Relaxed structures: P42/mnm TiO2(110) on I-42d AgInS2(101)

2 cells of TiO2(110) on 1 of AgInS2(101), with [001] along [010]; the film is strained by −0.6% and −2.3% in the plane and +0.4% along its normal. The learned potential PET-MAD placed the film on the substrate, for up to three pairs of terminations. DFT then relaxed up to 6 Å on each side of the interface, with the rest of the substrate held and the rest of the film rigid, and the same atoms of each slab alone.

The interface (10 Ag, 10 In, 48 O, 20 S and 24 Ti atoms), relaxed in r2SCAN+rVV10:
112
Lattice="5.8769 0 0 2.9384 6.3365 0 0 0 60.48" pbc="T T F"
S 1.857 1.02 7.755
Ag 3.044 5.902 8.37
Ag 6.168 2.361 9.108
S 7.204 4.72 9.487
In 2.853 0.431 9.895
S 4.291 2.314 10.697
In 2.939 4.29 11.343
S 4.428 6.169 11.907
Ag 5.877 1.772 12.624
S 7.406 3.697 13.274
Ag 5.877 5.621 13.925
S 4.408 1.238 14.629
In 2.938 3.134 15.227
S 4.348 5.059 15.878
In 5.877 0.647 16.529
S 1.469 2.544 17.126
Ag 5.877 4.497 17.83
S 4.468 0.085 18.481
Ag 2.938 2.01 19.132
S 4.408 3.963 19.836
In 2.938 5.86 20.434
S 1.409 1.448 21.085
In 5.877 3.373 21.735
S 7.346 5.27 22.333
Ag 2.938 0.886 23.037
S 4.468 2.811 23.688
Ag 2.938 4.735 24.339
S 1.469 0.352 25.043
In 5.877 2.248 25.641
S 7.286 4.173 26.291
In 5.877 6.098 26.942
S 4.379 1.68 27.533
Ag 2.805 3.545 28.337
S 4.439 5.472 28.843
Ag 5.855 1.045 29.506
S 7.244 3.041 30.352
In 5.892 5.072 30.798
S 4.38 0.555 31.508
In 3.064 2.538 32.1
S 4.133 4.798 32.545
O 1.747 2.081 33.806
O 4.544 2.111 33.961
Ti 6.138 2.014 34.879
O 0.181 0.066 34.97
O 3.079 0.058 34.986
O 6.125 3.979 35.038
Ti 4.574 5.087 35.001
O 3.049 3.961 35.197
Ti 3.192 1.987 35.262
Ti 7.527 5.257 35.361
O 1.603 1.98 36.417
O 4.61 1.965 36.466
O 4.575 5.191 37.091
O 7.494 5.254 37.144
Ti 1.617 2.026 38.332
O 3.095 0.779 38.42
O 6.037 0.773 38.43
Ti 4.573 2.014 38.4
O 3.091 3.28 38.375
O 6.041 3.278 38.4
Ti 5.921 5.199 38.369
Ti 3.057 5.187 38.509
O 4.558 5.194 39.686
O 7.496 5.194 39.686
O 1.62 2.024 40.381
O 4.558 2.024 40.381
O 0.151 0.096 41.663
O 3.089 0.096 41.663
Ti 3.089 2.024 41.662
Ti 6.027 2.024 41.662
O 3.088 3.953 41.662
O 6.026 3.953 41.662
Ti 4.558 5.192 41.662
Ti 7.496 5.192 41.662
O 1.62 2.025 42.944
O 4.558 2.025 42.944
O 4.558 5.192 43.639
O 7.496 5.192 43.639
O 3.088 0.784 44.92
O 6.026 0.784 44.92
Ti 1.619 2.024 44.92
Ti 4.558 2.024 44.92
O 3.089 3.264 44.921
O 6.028 3.264 44.921
Ti 3.089 5.192 44.92
Ti 6.027 5.192 44.92
O 4.558 5.194 46.202
O 7.496 5.194 46.202
O 1.62 2.024 46.897
O 4.558 2.024 46.897
Ti 3.087 2.021 48.072
Ti 6.025 2.021 48.072
O 0.151 0.122 48.207
O 3.089 0.122 48.207
O 3.089 3.923 48.209
O 6.027 3.923 48.209
Ti 4.557 5.19 48.332
Ti 7.495 5.19 48.332
O 1.619 2.02 49.443
O 4.558 2.02 49.443
O 4.559 5.199 50.18
O 7.497 5.199 50.18
Ti 1.622 2.025 51.231
Ti 4.56 2.025 51.231
O 3.095 0.83 51.588
O 6.033 0.83 51.588
O 3.096 3.22 51.574
O 6.034 3.22 51.574
Ti 3.106 5.195 51.677
Ti 6.044 5.195 51.677
O 4.568 5.191 52.746
O 7.506 5.191 52.746

The strained slab of P42/mnm TiO2(110) alone (48 O and 24 Ti atoms), relaxed in r2SCAN+rVV10:
72
Lattice="5.8769 0 0 2.9384 6.3365 0 0 0 32" pbc="T T F"
O 1.62 2.03 6.549
O 4.559 2.03 6.549
Ti 3.089 2.033 7.618
Ti 6.028 2.033 7.618
O 0.151 0.057 7.7
O 3.089 0.057 7.7
O 3.089 4.008 7.696
O 6.028 4.008 7.696
Ti 4.558 5.201 8.044
Ti 7.496 5.201 8.044
O 1.62 2.034 9.121
O 4.558 2.034 9.121
O 4.558 5.198 9.837
O 7.497 5.198 9.837
Ti 1.619 2.031 10.97
Ti 4.558 2.031 10.97
O 3.089 0.764 11.094
O 6.027 0.764 11.094
O 3.089 3.299 11.096
O 6.027 3.299 11.096
Ti 3.088 5.199 11.211
Ti 6.026 5.199 11.211
O 4.558 5.2 12.394
O 7.496 5.2 12.394
O 1.619 2.031 13.089
O 4.558 2.031 13.089
O 0.15 0.103 14.371
O 3.089 0.103 14.371
Ti 3.088 2.031 14.37
Ti 6.027 2.031 14.37
O 3.088 3.96 14.37
O 6.026 3.96 14.37
Ti 4.557 5.199 14.37
Ti 7.496 5.199 14.37
O 1.619 2.032 15.652
O 4.558 2.032 15.652
O 4.558 5.199 16.347
O 7.496 5.199 16.347
O 3.088 0.791 17.628
O 6.026 0.791 17.628
Ti 1.619 2.031 17.628
Ti 4.557 2.031 17.628
O 3.089 3.271 17.629
O 6.027 3.271 17.629
Ti 3.088 5.199 17.628
Ti 6.027 5.199 17.628
O 4.558 5.2 18.909
O 7.496 5.2 18.909
O 1.619 2.031 19.605
O 4.558 2.031 19.605
Ti 3.086 2.028 20.78
Ti 6.025 2.028 20.78
O 0.15 0.129 20.915
O 3.089 0.129 20.915
O 3.088 3.93 20.917
O 6.027 3.93 20.917
Ti 4.557 5.197 21.04
Ti 7.495 5.197 21.04
O 1.619 2.027 22.151
O 4.558 2.027 22.151
O 4.558 5.206 22.888
O 7.497 5.206 22.888
Ti 1.621 2.032 23.939
Ti 4.56 2.032 23.939
O 3.094 0.837 24.296
O 6.033 0.837 24.296
O 3.095 3.227 24.282
O 6.034 3.227 24.282
Ti 3.105 5.202 24.385
Ti 6.044 5.202 24.385
O 4.568 5.198 25.454
O 7.506 5.198 25.454

The interface (10 Ag, 10 In, 48 O, 20 S and 24 Ti atoms), relaxed in r2SCAN+rVV10:
112
Lattice="5.8769 0 0 2.9384 6.3365 0 0 0 60.48" pbc="T T F"
S 7.22 4.84 7.771
S 4.412 2.443 8.676
In 3.316 0.31 8.974
In 2.949 4.234 9.489
S 4.25 6.24 10.284
Ag 5.675 1.953 10.794
S 7.44 3.68 11.505
Ag 5.897 5.591 12.124
S 4.408 1.238 12.876
In 2.938 3.134 13.474
S 4.348 5.059 14.124
In 5.877 0.647 14.775
S 1.469 2.544 15.373
Ag 5.877 4.497 16.077
S 4.468 0.085 16.728
Ag 2.938 2.01 17.379
S 4.408 3.963 18.083
In 2.938 5.86 18.68
S 1.409 1.448 19.331
In 5.877 3.373 19.982
S 7.346 5.27 20.579
Ag 2.938 0.886 21.284
S 4.468 2.811 21.934
Ag 2.938 4.735 22.585
S 1.469 0.352 23.289
In 5.877 2.248 23.887
S 7.286 4.173 24.538
In 5.877 6.098 25.189
S 4.408 1.659 25.786
Ag 2.938 3.611 26.49
S 4.468 5.536 27.141
Ag 5.757 1.025 27.849
S 1.422 2.983 28.458
In 5.877 4.912 29.068
S 4.329 0.475 29.858
In 2.864 2.413 30.395
S 4.19 4.467 30.83
Ag 5.849 0.21 31.87
Ag 5.88 3.349 32.098
S 1.78 1.831 32.513
O 8.105 5.239 33.817
O 5.173 5.183 33.852
O 3.701 0.829 35.013
O 3.693 3.235 34.963
O 6.599 3.252 35.048
Ti 3.713 5.194 34.959
Ti 6.653 5.214 34.959
O 0.713 0.817 35.071
Ti 2.219 2.032 35.199
Ti 5.16 2.038 35.342
O 5.143 5.208 36.405
O 8.089 5.178 36.399
O 2.21 2.044 37.077
O 5.134 2.05 37.126
Ti 5.143 5.209 38.279
Ti 8.081 5.204 38.276
O 0.73 0.134 38.366
O 3.677 0.132 38.367
O 3.675 3.948 38.378
O 6.609 3.946 38.373
Ti 3.656 2.04 38.454
Ti 6.621 2.039 38.456
O 2.202 2.039 39.657
O 5.141 2.039 39.657
O 5.141 5.206 40.353
O 8.079 5.206 40.353
O 0.732 0.799 41.633
O 3.67 0.799 41.633
Ti 2.202 2.038 41.633
Ti 5.14 2.038 41.633
O 3.672 3.278 41.634
O 6.61 3.278 41.634
Ti 3.671 5.207 41.634
Ti 6.61 5.207 41.634
O 5.141 5.208 42.915
O 8.079 5.208 42.915
O 2.202 2.038 43.61
O 5.141 2.038 43.61
O 0.733 0.11 44.892
O 3.672 0.11 44.892
Ti 3.671 2.038 44.891
Ti 6.61 2.038 44.891
O 3.67 3.967 44.891
O 6.609 3.967 44.891
Ti 5.14 5.207 44.891
Ti 8.079 5.207 44.891
O 2.202 2.039 46.173
O 5.141 2.039 46.173
O 5.141 5.206 46.868
O 8.079 5.206 46.868
Ti 3.669 5.203 48.043
Ti 6.607 5.203 48.043
O 0.733 0.769 48.18
O 3.671 0.769 48.18
O 3.672 3.304 48.178
O 6.61 3.304 48.178
Ti 2.201 2.036 48.303
Ti 5.14 2.036 48.303
O 5.141 5.203 49.414
O 8.079 5.203 49.414
O 2.203 2.045 50.151
O 5.141 2.045 50.151
Ti 5.143 5.207 51.202
Ti 8.081 5.207 51.202
O 0.74 0.066 51.545
O 3.678 0.066 51.545
Ti 3.688 2.041 51.648
Ti 6.627 2.041 51.648
O 3.677 4.012 51.559
O 6.616 4.012 51.559
O 2.212 2.037 52.718
O 5.151 2.037 52.718
